Relaxed structures: R-3m KLaS2(10-14) on Pm-3m BaSnO3(110)

2 cells of KLaS2(10-14) on 3 of BaSnO3(110), with [1-210] along [001]; the film is strained by −0.4% and −3.5% in the plane and +1.1% along its normal. The learned potential PET-MAD placed the film on the substrate, for up to three pairs of terminations. DFT then relaxed up to 6 Å on each side of the interface, with the rest of the substrate held and the rest of the film rigid, and the same atoms of each slab alone.

The interface (21 Ba, 12 K, 12 La, 63 O, 24 S and 21 Sn atoms), relaxed in r2SCAN+rVV10:
153
Lattice="4.1233 0 0 0 17.4936 0 0 0 51.2" pbc="T T F"
O 2.063 4.47 6.689
O 2.063 10.302 6.689
O 2.063 16.133 6.689
Ba 0.001 5.684 7.698
Ba 0.001 11.515 7.698
Ba 0.001 17.346 7.698
O 0.001 2.621 7.841
O 0.001 8.452 7.841
O 0.001 14.284 7.841
Sn 2.063 2.974 7.939
Sn 2.063 8.805 7.939
Sn 2.063 14.636 7.939
O 2.062 1.304 9.137
O 2.062 7.136 9.137
O 2.062 12.967 9.137
O 2.058 4.23 9.51
O 2.058 10.061 9.51
O 2.058 15.892 9.51
O 4.123 0.017 10.769
Ba 4.121 2.889 10.819
Sn 2.061 5.826 10.773
O 4.123 5.848 10.769
Ba 4.121 8.72 10.819
Sn 2.061 11.657 10.773
O 4.123 11.679 10.769
Ba 4.121 14.551 10.819
Sn 2.061 17.488 10.773
O 2.062 1.458 12.242
O 2.062 4.373 12.242
O 2.062 7.289 12.242
O 2.062 10.205 12.242
O 2.062 13.12 12.242
O 2.062 16.036 12.242
Ba 0 0 13.699
O 0 2.916 13.699
Sn 2.062 2.916 13.699
Ba 0 5.831 13.699
O 0 8.747 13.699
Sn 2.062 8.747 13.699
Ba 0 11.662 13.699
O 0 14.578 13.699
Sn 2.062 14.578 13.699
O 2.062 1.458 15.157
O 2.062 4.373 15.157
O 2.062 7.289 15.157
O 2.062 10.205 15.157
O 2.062 13.12 15.157
O 2.062 16.036 15.157
O 0 0 16.615
Sn 2.062 0 16.615
Ba 0 2.916 16.615
O 0 5.831 16.615
Sn 2.062 5.831 16.615
Ba 0 8.747 16.615
O 0 11.662 16.615
Sn 2.062 11.662 16.615
Ba 0 14.578 16.615
O 2.062 1.458 18.073
O 2.062 4.373 18.073
O 2.062 7.289 18.073
O 2.062 10.205 18.073
O 2.062 13.12 18.073
O 2.062 16.036 18.073
Ba 0 0 19.531
O 0 2.916 19.531
Sn 2.062 2.916 19.531
Ba 0 5.831 19.531
O 0 8.747 19.531
Sn 2.062 8.747 19.531
Ba 0 11.662 19.531
O 0 14.578 19.531
Sn 2.062 14.578 19.531
O 2.062 1.458 20.988
O 2.062 4.373 20.988
O 2.062 7.289 20.988
O 2.062 10.205 20.988
O 2.062 13.12 20.988
O 2.062 16.036 20.988
O 0 0.04 22.439
Ba 0 2.892 22.439
O 0 5.824 22.442
Sn 2.062 5.832 22.447
Ba 0 8.755 22.415
Sn 2.062 11.632 22.446
O 0 11.701 22.386
Ba 0 14.55 22.365
Sn 2.062 0.017 22.487
O 2.062 10.062 23.701
O 2.062 4.245 23.755
O 2.062 15.972 23.794
O 2.062 7.131 24.07
O 2.062 12.904 24.052
O 2.062 1.297 24.183
O 0 8.627 25.142
O 0 14.389 25.188
Sn 2.062 14.532 25.162
Sn 2.062 3.009 25.337
Sn 2.062 8.812 25.278
O 0 2.677 25.429
Ba 0 5.824 25.407
Ba 0 11.545 25.681
Ba 0 17.251 25.728
O 2.062 10.289 26.539
O 2.061 4.533 26.602
O 2.061 15.715 26.697
S 4.123 7.376 28.213
La 2.061 5.47 28.849
S 4.123 12.68 28.9
La 2.061 14.808 28.923
K 2.061 9.927 29.011
S 4.123 16.743 28.988
K 2.061 1.407 29.287
S 4.123 3.582 29.278
S 2.061 5.733 31.8
S 2.061 14.448 31.86
K 4.122 8.059 32.031
La 4.123 12.481 31.963
La 4.122 3.745 32.111
S 2.061 10.472 32.18
K 4.122 16.84 32.151
S 2.061 1.741 32.313
S 0.001 3.656 34.977
S 0.001 12.403 34.977
La 2.06 1.66 35.15
K 2.061 6.032 35.149
La 2.06 10.407 35.15
K 2.061 14.779 35.149
S 4.12 8.408 35.324
S 4.12 17.154 35.324
S 2.062 1.585 38.069
S 2.062 10.331 38.069
K 4.122 3.961 38.242
La 4.122 8.336 38.243
K 4.122 12.708 38.242
La 4.122 17.082 38.243
S 2.058 6.336 38.417
S 2.058 15.083 38.417
S 4.121 8.259 41.158
S 4.121 17.006 41.158
K 2.06 1.876 41.317
La 2.06 6.281 41.336
K 2.06 10.623 41.317
La 2.06 15.028 41.336
S 4.119 4.257 41.444
S 4.119 13.004 41.444
S 2.062 6.128 44.212
S 2.062 14.875 44.212
La 4.121 4.094 44.259
La 4.121 12.841 44.259
K 0.002 8.576 44.448
K 0.002 17.323 44.448
S 2.06 2.236 44.513
S 2.06 10.983 44.513

The strained slab of R-3m KLaS2(10-14) alone (12 K, 12 La and 24 S atoms), relaxed in r2SCAN+rVV10:
48
Lattice="4.1233 0 0 0 17.4936 0 0 0 28.8" pbc="T T F"
K 2.061 1.392 6.609
S 4.122 7.731 6.569
K 2.06 10.139 6.606
S 4.122 16.477 6.568
La 2.06 5.863 6.83
La 2.061 14.609 6.829
S 4.122 3.837 6.857
S 4.122 12.583 6.856
S 2.06 5.683 9.639
S 2.06 14.429 9.638
La 4.122 3.662 9.752
K 4.122 8.073 9.781
La 4.122 12.409 9.752
K 4.122 16.82 9.779
S 2.06 1.69 9.931
S 2.06 10.437 9.931
S 4.123 3.607 12.678
S 4.123 12.354 12.678
La 2.058 1.611 12.851
K 2.059 5.984 12.851
La 2.058 10.358 12.851
K 2.059 14.73 12.851
S 4.118 8.359 13.025
S 4.118 17.106 13.025
S 2.061 1.536 15.771
S 2.061 10.283 15.771
K 4.121 3.912 15.943
La 4.12 8.287 15.944
K 4.121 12.659 15.943
La 4.12 17.033 15.944
S 2.057 6.288 16.118
S 2.057 15.034 16.118
S 4.12 8.21 18.859
S 4.12 16.957 18.859
K 2.058 1.827 19.019
La 2.058 6.232 19.037
K 2.058 10.574 19.019
La 2.058 14.979 19.037
S 4.118 4.208 19.145
S 4.118 12.955 19.145
S 2.061 6.079 21.913
S 2.061 14.826 21.913
La 4.12 4.045 21.96
La 4.12 12.792 21.96
K 0 8.527 22.149
K 0 17.274 22.149
S 2.058 2.187 22.214
S 2.058 10.934 22.214
